Relaxed surfaces of BiNa3SrO5 (C2/m)

Miller indices refer to the conventional cell with roughly a = 5.8 Å, b = 16.8 Å, c = 5.9 Å, beta = 109.5°. A slab's termination, or an adsorbate's site, needn't be the most stable one. Unless it was free, the lattice is the bulk crystal's, which may come from another functional.

A (151) slab (10 Bi, 30 Na, 50 O and 10 Sr atoms), relaxed in r2SCAN+rVV10:
100
Lattice="9.8099 0 0 2.4706 11.7891 0 0 0 25.2521" pbc="T T F"
O 6.845 10.602 7.641
Na 9.971 5.859 7.741
Sr 7.486 8.188 7.715
O 2.857 10.6 7.749
Na 2.359 3.473 7.757
O 5.339 3.509 7.795
O 7.383 5.627 7.79
O 2.521 5.76 7.834
Sr 4.833 5.916 7.789
Na 4.959 1.153 7.902
Na 9.831 1.195 7.861
O 7.429 1.377 7.911
O 9.477 3.539 7.869
Na 2.394 8.224 7.89
Bi 7.397 3.474 8.041
O 4.953 8.436 8.013
Na 10.247 10.757 7.962
O 2.415 0.962 8.134
O 9.837 8.428 8.118
Bi 4.856 10.549 8.07
O 7.385 3.473 10.126
O 7.694 8.298 10.142
Na 7.51 1.047 10.2
O 4.508 1.147 10.245
O 2.465 3.312 10.189
Na 4.897 3.498 10.171
Sr 2.472 5.889 10.203
Bi 9.806 8.277 10.226
Na 7.433 10.631 10.227
O 4.923 10.691 10.162
O 0.357 1.18 10.27
Bi 2.437 1.211 10.305
Sr 9.847 3.655 10.315
Na 7.363 5.964 10.271
O 2.069 8.293 10.269
O 4.957 5.969 10.435
O 9.784 6.147 10.372
Na 5.148 8.287 10.381
O 9.816 10.483 10.426
Na 2.476 10.577 10.353
O 2.449 1.047 12.426
O 9.77 8.418 12.462
Na 5.07 10.445 12.527
O 7.367 0.97 12.553
Na 9.813 1.096 12.582
Sr 7.374 3.475 12.599
O 2.892 5.91 12.626
Bi 4.955 5.882 12.588
O 7.041 5.896 12.628
Na 2.478 8.251 12.626
Na 7.383 8.251 12.626
O 7.724 10.607 12.624
O 11.874 10.593 12.626
Sr 4.921 1.238 12.653
Na 2.482 3.618 12.67
O 4.928 3.743 12.7
Na 9.695 6.058 12.725
Bi 9.81 10.62 12.665
O 9.846 3.667 12.826
O 4.995 8.084 12.79
O 4.95 6.02 14.826
O 9.808 10.533 14.817
Sr 2.448 1.059 14.937
Bi 9.857 3.502 14.947
Na 2.479 5.926 14.899
Na 9.617 8.215 14.871
O 4.982 10.355 14.88
O 2.128 3.534 14.982
O 7.787 3.567 15.007
Na 7.332 5.871 15.025
O 2.887 8.209 14.983
Bi 4.96 8.226 15.026
Na 7.403 10.539 14.981
Sr 2.483 10.614 15.049
O 4.909 1.24 15.126
Na 7.398 1.216 15.081
O 9.83 1.401 15.063
Na 4.785 3.666 15.052
O 9.843 5.812 15.09
O 7.071 8.204 15.111
O 9.88 3.752 17.118
O 4.929 8.074 17.134
Bi 4.898 1.239 17.211
Bi 9.91 5.954 17.182
O 9.813 8.066 17.24
O 4.866 3.336 17.341
Na 4.519 5.745 17.29
O 2.818 1.174 17.383
Na 2.464 3.518 17.391
Na 7.336 3.561 17.35
Na 2.561 8.278 17.362
O 2.434 10.742 17.419
O 6.956 1.205 17.457
Na 9.936 1.241 17.495
O 2.098 5.902 17.503
Sr 7.279 8.314 17.537
Na 4.794 10.643 17.511
Sr 9.932 10.587 17.464
O 7.383 10.875 17.462
O 7.921 5.901 17.611

A (130) slab (12 Bi, 36 Na, 60 O and 12 Sr atoms), relaxed in r2SCAN+rVV10:
120
Lattice="11.8499 0 0 -2.6486 11.7504 0 0 0 27.1502" pbc="T T F"
Na 8.591 0.112 7.715
O 7.479 2.016 8.034
O 1.524 2.081 7.99
Na 0.836 4.238 8.11
Na 6.804 4.217 8.152
O 0.2 6.601 8.484
O 6.119 6.58 8.502
Na -1.081 8.748 8.668
O 4.105 10.956 8.72
Na 4.816 8.636 8.77
O -1.946 10.914 8.766
Bi 0.047 1.106 8.983
O 10.932 3.109 9.043
Bi 5.95 1.125 9.089
O 5.056 3.097 9.084
Sr 4.103 5.485 9.133
Sr 10.024 5.522 9.104
O 10.009 0.335 9.488
O 2.896 7.54 9.6
O 8.795 7.554 9.605
Na 2.232 9.815 9.699
O 4.188 0.314 9.761
Na 8.129 9.817 9.754
Sr 2.924 2.407 9.956
Sr 8.885 2.46 10.084
O 2.013 4.748 10.231
O 7.952 4.756 10.246
Bi 1.116 6.709 10.347
Bi 7.038 6.705 10.369
Na -0.526 10.96 10.587
O 0.318 8.733 10.728
O 6.189 8.716 10.76
Na 5.119 10.84 10.811
O 0.863 1.312 10.888
O 6.834 1.31 10.95
O -0.636 5.866 11.194
O 5.296 5.85 11.212
Na 0.001 3.633 11.26
Na 5.908 3.629 11.328
Na 9.997 7.875 11.616
Na 4.064 7.826 11.66
Na 4.827 0.385 12.033
Na 10.725 0.363 11.958
O 2.847 9.867 11.968
O 8.689 9.857 11.97
O 3.929 2.706 12.399
O 9.856 2.703 12.389
Na 3.014 4.878 12.434
Na 9.027 4.931 12.419
O 1.914 7.003 12.425
O 7.825 7.002 12.446
Bi 1.121 9.044 12.788
Bi 7.004 9.03 12.822
O 0.234 10.995 12.856
O 6.129 10.988 12.909
Sr 1.874 1.558 13.099
Sr 7.796 1.557 13.195
O 0.633 3.634 13.512
O 6.531 3.611 13.568
Na 0.005 5.93 13.564
Na 5.92 5.9 13.586
O -0.606 8.219 13.582
O 5.292 8.195 13.638
Sr -1.871 10.273 13.955
Sr 4.051 10.272 14.051
O 11.646 0.842 14.241
O 5.69 0.834 14.294
Bi 10.771 2.8 14.328
Bi 4.804 2.786 14.362
O 4.011 4.826 14.726
O 9.949 4.828 14.704
Na 8.747 6.899 14.731
Na 2.911 6.952 14.716
O 1.996 9.124 14.751
O 7.918 9.126 14.761
Na 1.098 11.444 15.117
O 3.078 1.963 15.183
O 9.086 1.973 15.18
Na 7.05 11.467 15.192
Na 1.861 4.004 15.49
Na 7.778 3.955 15.534
Na 0.017 8.201 15.822
O 0.628 5.98 15.938
Na 5.923 8.196 15.891
O 6.561 5.964 15.957
O -0.909 10.519 16.2
Na 0.805 0.99 16.34
O 5.061 10.518 16.262
O -0.264 3.114 16.39
O 5.607 3.097 16.422
Na 6.451 0.869 16.563
Bi -1.113 5.125 16.781
Bi 4.808 5.12 16.803
O 3.912 7.081 16.92
O 9.823 7.073 16.904
Sr 8.89 9.37 17.066
Sr 3.001 9.423 17.194
Na 9.645 2.012 17.396
O 1.737 11.515 17.389
Na 3.693 2.015 17.451
O 3.029 4.29 17.55
O 8.98 4.276 17.545
O 7.766 11.494 17.662
Sr 1.822 6.344 18.017
Sr 7.751 6.307 18.046
O 0.869 8.733 18.066
O 6.843 8.72 18.107
Bi -0.025 10.705 18.061
Bi 5.878 10.724 18.167
O 1.82 0.874 18.43
O 7.871 0.916 18.384
Na 1.109 3.193 18.38
Na 7.006 3.082 18.482
O -0.195 5.25 18.648
O 5.725 5.229 18.666
Na -0.879 7.613 18.998
Na 5.089 7.592 19.04
O -1.554 9.814 19.116
O 4.401 9.748 19.161
Na 9.184 11.718 19.435

A (10-1) slab (10 Bi, 30 Na, 50 O and 10 Sr atoms), relaxed in r2SCAN+rVV10:
100
Lattice="6.6685 0 0 0 16.6735 0 0 0 25.9494" pbc="T T F"
Sr 1.615 3.347 7.808
Sr 1.615 13.327 7.808
Na 4.856 0 7.939
O 3.221 1.768 7.876
O 3.221 14.906 7.876
Na 1.682 0 7.984
O 3.425 5.298 8.049
O 6.56 5.266 7.96
O 3.425 11.376 8.049
O 6.56 11.407 7.96
Na 4.936 3.223 8.058
O 3.655 8.337 8.051
O 6.43 8.337 8.103
Na 4.936 13.451 8.058
Na 1.654 6.822 8.161
Na 1.654 9.852 8.161
Bi 5.034 6.627 8.283
Bi 5.034 10.046 8.283
O 6.609 1.686 8.358
O 6.609 14.988 8.358
Na 3.306 1.497 10.186
Na 3.306 15.176 10.186
O 4.996 6.645 10.313
O 4.996 10.029 10.313
O 1.415 0 10.434
Bi 6.646 1.674 10.431
O 1.523 3.159 10.361
O 1.523 13.515 10.361
Bi 6.646 15 10.431
O 5.2 0 10.459
O 5.07 3.14 10.499
Sr 3.27 4.819 10.514
Sr 3.27 11.854 10.514
O 5.07 13.534 10.499
Na 0.005 4.998 10.581
Na 0.013 8.337 10.637
Na 3.325 8.337 10.625
Na 0.005 11.675 10.581
O 1.664 6.662 10.877
O 1.664 10.011 10.877
O 0.014 1.672 12.507
O 0.014 15.001 12.507
Na 1.672 0 12.975
Na 5.007 0 12.975
Na 1.672 3.185 12.975
Sr 5.007 3.342 12.975
O 0.108 5.193 12.991
O 3.237 5.193 12.958
Bi 1.672 6.635 12.975
Na 5.007 6.785 12.975
O 0.232 8.337 12.982
O 3.112 8.337 12.968
Na 5.007 9.888 12.975
Bi 1.672 10.039 12.975
O 0.108 11.481 12.991
O 3.237 11.481 12.958
Sr 5.007 13.332 12.975
Na 1.672 13.489 12.975
O 3.331 1.672 13.442
O 3.331 15.001 13.442
O 1.681 6.662 15.072
O 1.681 10.011 15.072
Na 0.02 8.337 15.325
Na 3.332 8.337 15.313
Sr 0.075 4.819 15.435
Na 3.34 4.998 15.368
Na 3.34 11.675 15.368
Sr 0.075 11.854 15.435
O 1.93 0 15.515
O 4.813 0 15.49
Bi 3.367 1.674 15.518
O 4.944 3.14 15.45
O 4.944 13.534 15.45
Bi 3.367 15 15.518
O 1.822 3.159 15.589
O 5.017 6.645 15.636
O 5.017 10.029 15.636
O 1.822 13.515 15.589
Na 0.039 1.497 15.764
Na 0.039 15.176 15.764
O 3.404 1.686 17.591
O 3.404 14.988 17.591
Bi 4.98 6.627 17.667
Bi 4.98 10.046 17.667
Na 1.691 6.822 17.788
O 3.584 8.337 17.846
Na 1.691 9.852 17.788
Na 5.077 3.223 17.891
O 6.589 5.298 17.901
O 6.358 8.337 17.899
O 6.589 11.376 17.901
Na 5.077 13.451 17.891
Na 1.663 0 17.965
Na 5.158 0 18.01
O 3.454 5.266 17.989
O 3.454 11.407 17.989
O 0.124 1.768 18.073
Sr 1.73 3.347 18.142
Sr 1.73 13.327 18.142
O 0.124 14.906 18.073

A (131) slab (8 Bi, 24 Na, 40 O and 8 Sr atoms), relaxed in r2SCAN+rVV10:
80
Lattice="9.8099 0 0 -2.4416 9.7219 0 0 0 26.6225" pbc="T T F"
Na 5.124 0.32 7.464
Sr 0.018 0.635 7.645
O 2.464 0.272 7.81
O 7.517 0.402 7.767
Na 5.136 7.991 8.379
O 2.092 8.098 8.442
O 7.716 8.116 8.407
Bi 0.009 8.101 8.633
Na 2.485 5.971 8.997
O 0.02 6.066 9.047
Na 7.415 5.923 9.105
O 4.844 5.883 9.341
O 6.781 3.742 9.399
O 2.806 3.731 9.455
Na 0.431 3.917 9.683
Bi 4.8 3.757 9.793
Sr 7.375 1.41 9.874
Na 2.449 1.463 9.973
O 0.025 1.649 10.165
O 4.864 1.692 10.211
O 0.016 8.682 10.638
O 4.922 8.639 10.74
Na 7.338 8.787 10.672
Sr 2.496 8.96 10.699
O 6.943 6.535 11.35
Na 0.212 6.408 11.352
O 2.798 6.575 11.376
Bi 4.878 6.644 11.39
O 4.862 4.362 11.799
Na 7.419 4.316 11.886
Na 2.445 4.282 12.002
O 0.039 4.193 12.095
Bi -0.001 2.012 12.325
O 7.732 2.037 12.326
O 2.068 2.006 12.371
Na 5.096 2.106 12.531
Sr 0.008 9.39 12.972
Na 4.948 9.521 12.99
O 7.356 9.687 12.971
O 2.495 9.583 13.144
O 4.902 7 13.479
Na 2.45 7.062 13.633
O 0.041 6.896 13.652
Sr 7.389 7.193 13.651
Na 4.743 4.755 14.092
Bi 0.03 4.849 14.297
O 2.107 4.824 14.297
O 7.771 4.855 14.252
O -0.01 2.668 14.527
Na 7.393 2.579 14.621
Na 2.42 2.545 14.736
O 4.976 2.499 14.824
Bi 4.961 0.217 15.233
O 7.041 0.286 15.247
O 2.896 0.326 15.273
Na 9.626 0.453 15.27
Sr 4.901 7.623 15.923
O 2.475 7.944 15.882
Na 0.06 7.796 15.951
O 7.381 7.901 15.985
O 4.975 5.169 16.411
O 0.004 5.213 16.458
Na 7.39 5.399 16.649
Sr 2.464 5.451 16.749
Bi 5.039 3.104 16.829
Na -0.403 2.945 16.939
O 3.058 3.119 17.223
O 7.033 3.131 17.167
O 4.995 0.979 17.281
Na 2.424 0.938 17.517
O 0.009 0.795 17.575
Na 7.354 0.89 17.626
Bi 7.388 8.482 17.99
O -0.319 8.467 18.216
O 5.305 8.485 18.181
Na 2.261 8.592 18.244
O 7.375 6.589 18.813
O 2.321 6.459 18.856
Sr 0.01 6.226 18.977
Na 4.715 6.541 19.159

A (151) slab (16 Bi, 48 Na, 80 O and 16 Sr atoms), relaxed in r2SCAN+rVV10 with the first 52 atoms held:
160
Lattice="9.8099 0 0 2.4706 11.7891 0 0 0 32.3256" pbc="T T F"
Sr 4.919 1.235 12.683
Na 2.471 3.596 12.686
O 4.917 3.746 12.731
Na 9.832 6.016 12.749
O 9.834 3.64 12.836
O 4.927 8.102 12.775
O 4.926 6.043 14.835
O 9.829 10.505 14.773
Sr 2.463 1.121 14.927
Na 9.832 8.129 14.861
O 4.936 10.399 14.879
Na 7.383 10.549 14.924
Na 7.368 1.238 15.044
O 2.097 3.532 14.991
O 7.742 3.543 14.98
Bi 9.824 3.527 14.975
Na 2.471 5.894 14.984
Na 7.376 5.894 14.984
O 7.009 8.244 14.988
O 2.844 8.256 14.977
Bi 4.927 8.26 14.993
Sr 2.478 10.666 15.041
O 9.815 1.389 15.088
Na 4.919 3.658 15.106
O 9.825 5.745 15.133
O 4.922 1.283 15.194
O 4.917 8.147 17.131
O 9.824 3.685 17.193
Na 4.919 5.772 17.219
O 9.834 8.042 17.237
O 2.83 1.186 17.338
Bi 4.912 1.17 17.333
O 6.995 1.174 17.349
Na 2.463 3.536 17.342
Na 7.368 3.536 17.342
O 2.097 5.887 17.346
O 7.742 5.898 17.335
Na 2.471 8.192 17.282
Sr 9.832 10.553 17.285
Bi 9.824 5.903 17.351
Sr 7.376 8.309 17.399
Na 4.927 10.67 17.402
O 7.373 10.82 17.446
Na 9.817 1.301 17.464
O 4.912 3.387 17.491
O 2.48 10.714 17.552
O 9.815 5.79 19.489
O 4.912 1.328 19.55
Na 9.817 3.414 19.577
O 4.922 5.684 19.595
Na 7.368 5.834 19.639
Sr 4.919 8.195 19.643
O 6.853 10.599 7.643
Na 9.974 5.852 7.735
Sr 7.489 8.186 7.712
O 2.864 10.602 7.743
Na 2.365 3.471 7.752
O 5.339 3.508 7.791
O 7.383 5.628 7.786
O 2.522 5.759 7.828
Sr 4.833 5.915 7.788
Na 4.961 1.152 7.898
Na 9.835 1.194 7.866
O 7.43 1.376 7.905
O 9.477 3.538 7.866
Na 2.4 8.222 7.884
Bi 7.397 3.475 8.034
O 4.957 8.435 8.013
Na 10.253 10.753 7.958
O 2.429 0.962 8.132
O 9.842 8.419 8.114
Bi 4.862 10.548 8.068
O 7.381 3.476 10.117
O 7.702 8.296 10.139
Na 7.46 1.052 10.193
O 2.468 3.313 10.185
Na 4.897 3.501 10.175
Sr 2.474 5.879 10.198
Bi 9.812 8.261 10.221
Na 7.431 10.628 10.231
O 4.928 10.692 10.158
O 0.369 1.175 10.267
Bi 2.449 1.214 10.303
O 4.523 1.151 10.259
Sr 9.845 3.643 10.318
Na 7.356 5.965 10.279
O 2.075 8.29 10.26
Na 2.479 10.583 10.348
O 4.939 5.964 10.443
O 9.787 6.134 10.379
Na 5.135 8.283 10.385
O 9.83 10.479 10.417
O 2.453 1.055 12.421
O 7.365 0.965 12.543
O 9.794 8.412 12.451
Na 4.995 10.462 12.515
Na 9.809 1.122 12.582
Sr 7.369 3.492 12.581
O 2.852 5.903 12.642
Bi 4.921 5.881 12.602
O 7 5.904 12.618
Na 7.385 8.246 12.62
Na 2.48 8.256 12.608
O 7.736 10.613 12.607
Bi 9.822 10.614 12.637
O 11.9 10.603 12.642
Na 2.454 1.184 19.706
Na 7.358 1.174 19.718
O 2.839 3.526 19.708
Bi 4.918 3.549 19.723
O 6.987 3.527 19.683
Sr 2.469 5.938 19.744
Na 9.84 8.308 19.743
Bi 2.487 10.605 19.689
O 4.574 10.607 19.719
O 10.22 10.616 19.683
O 2.474 8.465 19.783
Na 7.314 10.757 19.811
O 9.855 1.018 19.875
O 7.386 8.375 19.905
Na 4.704 1.147 21.941
O 9.862 3.296 21.947
O 4.9 3.466 21.883
O 2.479 10.74 21.908
Na 2.482 3.465 22.047
Sr 9.804 5.787 22.008
Bi 7.39 8.216 22.023
Na 9.83 10.636 21.978
O 7.764 1.14 22.066
Bi 9.837 1.17 22.105
Sr 7.365 3.551 22.128
O 7.371 6.117 22.141
O 5.316 8.279 22.067
O 9.47 8.255 22.059
Na 2.379 8.378 22.133
Na 4.879 10.591 22.094
O 2.137 1.135 22.187
Na 4.942 5.929 22.15
O 2.458 5.954 22.209
O 7.382 10.528 22.167
O 9.807 1.011 24.212
O 7.41 8.468 24.194
O 4.882 0.995 24.313
Bi 2.442 5.955 24.292
Bi 7.447 10.671 24.258
Na 7.438 1.208 24.442
O 2.409 8.054 24.421
Na 4.877 8.278 24.428
Na 11.867 10.467 24.368
Sr 5.006 3.515 24.538
O 7.317 3.671 24.498
O 2.456 3.802 24.54
O 4.5 5.922 24.534
O 10.171 5.892 24.459
Na 9.814 8.236 24.46
Sr 2.35 1.244 24.613
Na 9.675 3.578 24.591
Na 7.474 5.959 24.574
O 9.445 10.618 24.583
O 5.457 10.62 24.683
